Relaxed structures from a DFT study of CH4 adsorbed on W(110), with half a layer of O in threefold hollows (2×1)

They can include metastable forms and reference structures, such as a clean host or a free molecule. Learned potentials proposed many of the starting structures, and made any amorphous part.

A slab (CH4O8W64), relaxed in r2SCAN+rVV10 with the first 32 atoms held:
77
Lattice="10.9511 0 0 -3.6504 10.3248 0 0 0 25" pbc="T T F"
W 0.913 1.291 5
W 3.65 1.291 5
W 6.388 1.291 5
W 9.126 1.291 5
W 0 3.872 5
W 2.738 3.872 5
W 5.476 3.872 5
W 8.213 3.872 5
W -0.913 6.453 5
W 1.825 6.453 5
W 4.563 6.453 5
W 7.301 6.453 5
W -1.825 9.034 5
W 0.913 9.034 5
W 3.65 9.034 5
W 6.388 9.034 5
W 0 0 7.235
W 2.738 0 7.235
W 5.476 0 7.235
W 8.213 0 7.235
W -0.913 2.581 7.235
W 1.825 2.581 7.235
W 4.563 2.581 7.235
W 7.301 2.581 7.235
W -1.825 5.162 7.235
W 0.913 5.162 7.235
W 3.65 5.162 7.235
W 6.388 5.162 7.235
W -2.738 7.744 7.235
W 0 7.744 7.235
W 2.738 7.744 7.235
W 5.476 7.744 7.235
W 0.903 1.3 9.5
W 3.632 1.302 9.461
W 6.379 1.3 9.5
W 9.108 1.302 9.461
W -0.01 3.881 9.499
W 2.72 3.883 9.461
W 5.466 3.881 9.499
W 8.195 3.883 9.46
W -0.922 6.463 9.5
W 1.807 6.465 9.461
W 4.553 6.463 9.499
W 7.283 6.465 9.46
W -1.835 9.044 9.499
W 0.895 9.046 9.461
W 3.641 9.044 9.499
W 6.37 9.046 9.461
W 5.377 0.083 11.664
W 10.853 0.083 11.664
W 1.842 2.557 11.717
W 7.316 2.558 11.716
W 4.464 2.665 11.664
W 9.94 2.665 11.661
W 0.928 5.138 11.717
W 6.403 5.139 11.715
W 3.552 5.246 11.663
W 9.027 5.246 11.662
W 0.015 7.72 11.717
W 5.491 7.719 11.717
W 2.639 7.827 11.663
W 8.114 7.828 11.663
W -0.897 10.3 11.717
W 4.578 10.3 11.716
O 1.333 0.908 12.857
O 6.812 0.91 12.856
O 0.423 3.489 12.855
O 5.897 3.491 12.855
O -0.492 6.07 12.857
O 4.985 6.07 12.856
O -1.404 8.652 12.857
O 4.072 8.652 12.856
H 8.887 2.382 14.881
H 9.352 4.102 14.888
H 7.631 3.638 14.986
C 8.646 3.369 15.277
H 8.717 3.344 16.363

A slab (CH4O8W64), relaxed in r2SCAN+rVV10 with the first 32 atoms held:
77
Lattice="10.9511 0 0 -3.6504 10.3248 0 0 0 25" pbc="T T F"
W 0.913 1.291 5
W 3.65 1.291 5
W 6.388 1.291 5
W 9.126 1.291 5
W 0 3.872 5
W 2.738 3.872 5
W 5.476 3.872 5
W 8.213 3.872 5
W -0.913 6.453 5
W 1.825 6.453 5
W 4.563 6.453 5
W 7.301 6.453 5
W -1.825 9.034 5
W 0.913 9.034 5
W 3.65 9.034 5
W 6.388 9.034 5
W 0 0 7.235
W 2.738 0 7.235
W 5.476 0 7.235
W 8.213 0 7.235
W -0.913 2.581 7.235
W 1.825 2.581 7.235
W 4.563 2.581 7.235
W 7.301 2.581 7.235
W -1.825 5.162 7.235
W 0.913 5.162 7.235
W 3.65 5.162 7.235
W 6.388 5.162 7.235
W -2.738 7.744 7.235
W 0 7.744 7.235
W 2.738 7.744 7.235
W 5.476 7.744 7.235
W 0.904 1.3 9.5
W 3.632 1.301 9.46
W 6.379 1.3 9.5
W 9.108 1.302 9.461
W -0.01 3.882 9.499
W 2.72 3.883 9.46
W 5.466 3.882 9.499
W 8.195 3.883 9.461
W -0.922 6.463 9.499
W 1.807 6.465 9.46
W 4.553 6.462 9.5
W 7.283 6.464 9.461
W -1.835 9.044 9.499
W 0.895 9.045 9.461
W 3.641 9.044 9.499
W 6.37 9.046 9.461
W 5.377 0.083 11.664
W 10.853 0.083 11.664
W 1.841 2.557 11.714
W 7.317 2.557 11.718
W 4.465 2.664 11.66
W 9.939 2.665 11.664
W 0.927 5.138 11.714
W 6.404 5.138 11.716
W 3.55 5.246 11.664
W 9.027 5.246 11.663
W 0.016 7.719 11.717
W 5.492 7.72 11.717
W 2.64 7.828 11.663
W 8.116 7.827 11.663
W -0.897 10.301 11.717
W 4.578 10.301 11.717
O 1.335 0.91 12.856
O 6.809 0.908 12.857
O 0.423 3.49 12.855
O 5.897 3.489 12.857
O -0.491 6.07 12.856
O 4.986 6.072 12.855
O -1.403 8.652 12.856
O 4.072 8.652 12.857
H 2.523 4.887 14.826
H 4.061 3.99 14.907
H 2.506 3.118 14.998
C 3.034 4.031 15.269
H 3.037 4.139 16.352

A slab (CH4O8W64), relaxed in r2SCAN+rVV10 with the first 32 atoms held:
77
Lattice="10.9511 0 0 -3.6504 10.3248 0 0 0 25" pbc="T T F"
W 0.913 1.291 5
W 3.65 1.291 5
W 6.388 1.291 5
W 9.126 1.291 5
W 0 3.872 5
W 2.738 3.872 5
W 5.476 3.872 5
W 8.213 3.872 5
W -0.913 6.453 5
W 1.825 6.453 5
W 4.563 6.453 5
W 7.301 6.453 5
W -1.825 9.034 5
W 0.913 9.034 5
W 3.65 9.034 5
W 6.388 9.034 5
W 0 0 7.235
W 2.738 0 7.235
W 5.476 0 7.235
W 8.213 0 7.235
W -0.913 2.581 7.235
W 1.825 2.581 7.235
W 4.563 2.581 7.235
W 7.301 2.581 7.235
W -1.825 5.162 7.235
W 0.913 5.162 7.235
W 3.65 5.162 7.235
W 6.388 5.162 7.235
W -2.738 7.744 7.235
W 0 7.744 7.235
W 2.738 7.744 7.235
W 5.476 7.744 7.235
W 0.903 1.301 9.5
W 3.632 1.302 9.46
W 6.379 1.3 9.5
W 9.108 1.302 9.461
W -0.01 3.882 9.499
W 2.72 3.883 9.46
W 5.466 3.882 9.499
W 8.195 3.883 9.461
W -0.922 6.463 9.499
W 1.807 6.465 9.46
W 4.553 6.463 9.5
W 7.283 6.464 9.461
W -1.835 9.044 9.499
W 0.895 9.046 9.461
W 3.641 9.044 9.5
W 6.37 9.046 9.461
W 5.378 0.083 11.664
W 10.853 0.083 11.664
W 1.84 2.558 11.716
W 7.317 2.557 11.717
W 4.465 2.664 11.66
W 9.939 2.665 11.663
W 0.928 5.138 11.715
W 6.404 5.138 11.716
W 3.551 5.246 11.663
W 9.028 5.246 11.663
W 0.016 7.719 11.716
W 5.491 7.72 11.718
W 2.639 7.828 11.663
W 8.115 7.828 11.663
W -0.897 10.301 11.716
W 4.579 10.301 11.717
O 1.336 0.909 12.857
O 6.809 0.908 12.857
O 0.422 3.49 12.855
O 5.899 3.489 12.856
O -0.49 6.07 12.856
O 4.985 6.071 12.856
O -1.403 8.652 12.856
O 4.072 8.652 12.857
H 2.847 2.596 14.905
H 4.099 3.867 14.917
H 2.37 4.308 14.952
C 3.113 3.583 15.284
H 3.127 3.554 16.372

A slab (CH4O8W64), relaxed in rev-vdW-DF2 with the first 32 atoms held:
77
Lattice="10.9873 0 0 -3.6624 10.3589 0 0 0 25.0825" pbc="T T F"
W 0.916 1.295 5.017
W 3.662 1.295 5.017
W 6.409 1.295 5.017
W 9.156 1.295 5.017
W 0 3.885 5.017
W 2.747 3.885 5.017
W 5.494 3.885 5.017
W 8.24 3.885 5.017
W -0.916 6.474 5.017
W 1.831 6.474 5.017
W 4.578 6.474 5.017
W 7.325 6.474 5.017
W -1.831 9.064 5.017
W 0.916 9.064 5.017
W 3.662 9.064 5.017
W 6.409 9.064 5.017
W 0 0 7.259
W 2.747 0 7.259
W 5.494 0 7.259
W 8.24 0 7.259
W -0.916 2.59 7.259
W 1.831 2.59 7.259
W 4.578 2.59 7.259
W 7.325 2.59 7.259
W -1.831 5.179 7.259
W 0.916 5.179 7.259
W 3.662 5.179 7.259
W 6.409 5.179 7.259
W -2.747 7.77 7.259
W 0 7.77 7.259
W 2.747 7.77 7.259
W 5.494 7.77 7.259
W 0.905 1.305 9.528
W 3.643 1.308 9.489
W 6.399 1.305 9.529
W 9.137 1.308 9.49
W -0.01 3.894 9.529
W 2.728 3.897 9.489
W 5.483 3.894 9.529
W 8.221 3.897 9.49
W -0.927 6.484 9.528
W 1.812 6.487 9.488
W 4.567 6.484 9.528
W 7.306 6.487 9.489
W -1.842 9.074 9.528
W 0.896 9.077 9.489
W 3.652 9.074 9.529
W 6.39 9.077 9.49
W 5.39 0.091 11.701
W 10.883 0.091 11.7
W 1.841 2.571 11.748
W 7.334 2.571 11.749
W 4.474 2.68 11.701
W 9.968 2.68 11.701
W 0.925 5.16 11.746
W 6.419 5.16 11.748
W 3.559 5.27 11.698
W 9.052 5.27 11.701
W 5.503 7.75 11.748
W 0.009 7.75 11.746
W 2.642 7.86 11.699
W 8.136 7.86 11.7
W -0.906 10.34 11.748
W 4.588 10.34 11.749
O 1.34 0.916 12.9
O 6.834 0.916 12.901
O 0.426 3.507 12.9
O 5.918 3.506 12.901
O -0.49 6.096 12.899
O 5.003 6.095 12.899
O -1.406 8.684 12.9
O 4.087 8.685 12.9
H 2.388 5.258 15.053
H 1.211 6.606 15.143
H 2.976 6.951 15.095
C 2.203 6.262 15.459
H 2.242 6.218 16.554

A slab (CH4O8W64), relaxed in vdW-DF2 with the first 32 atoms held:
77
Lattice="11.2424 0 0 -3.7475 10.5994 0 0 0 25.665" pbc="T T F"
W 0.937 1.325 5.133
W 3.747 1.325 5.133
W 6.558 1.325 5.133
W 9.369 1.325 5.133
W 0 3.975 5.133
W 2.811 3.975 5.133
W 5.622 3.975 5.133
W 8.431 3.975 5.133
W -0.937 6.625 5.133
W 1.873 6.625 5.133
W 4.684 6.625 5.133
W 7.495 6.625 5.133
W -1.874 9.274 5.133
W 0.937 9.274 5.133
W 3.747 9.274 5.133
W 6.558 9.274 5.133
W 0 0 7.428
W 2.811 0 7.428
W 5.622 0 7.428
W 8.431 0 7.428
W -0.937 2.65 7.428
W 1.873 2.65 7.428
W 4.684 2.65 7.428
W 7.495 2.65 7.428
W -1.874 5.299 7.428
W 0.937 5.299 7.428
W 3.747 5.299 7.428
W 6.558 5.299 7.428
W -2.811 7.95 7.428
W 0 7.95 7.428
W 2.811 7.95 7.428
W 5.622 7.95 7.428
W 3.728 1.338 9.711
W 9.349 1.338 9.712
W 2.791 3.987 9.711
W 8.413 3.988 9.712
W 1.854 6.638 9.71
W 7.476 6.637 9.712
W 0.917 9.288 9.711
W 6.539 9.288 9.712
W 0.928 1.335 9.754
W 6.55 1.335 9.754
W -0.008 3.985 9.754
W 5.613 3.985 9.754
W -0.945 6.635 9.753
W 4.676 6.635 9.753
W -1.882 9.285 9.753
W 3.739 9.284 9.754
W 5.506 0.092 11.974
W 11.127 0.091 11.975
W 1.903 2.62 12.027
W 7.524 2.62 12.027
W 4.569 2.741 11.975
W 10.19 2.741 11.975
W 0.966 5.269 12.024
W 6.588 5.27 12.027
W 3.632 5.391 11.971
W 9.253 5.391 11.975
W 0.028 7.919 12.025
W 5.65 7.919 12.027
W 2.695 8.041 11.972
W 8.316 8.04 11.975
W -0.908 10.569 12.027
W 4.714 10.57 12.027
O 1.376 0.924 13.179
O 6.996 0.924 13.18
O 0.44 3.575 13.179
O 6.059 3.574 13.18
O -0.495 6.224 13.18
O 5.122 6.222 13.18
O -1.434 8.873 13.179
O 4.186 8.874 13.179
H 3.086 6.102 15.535
H 1.331 6.429 15.501
H 2.499 7.778 15.482
C 2.297 6.778 15.867
H 2.282 6.808 16.956
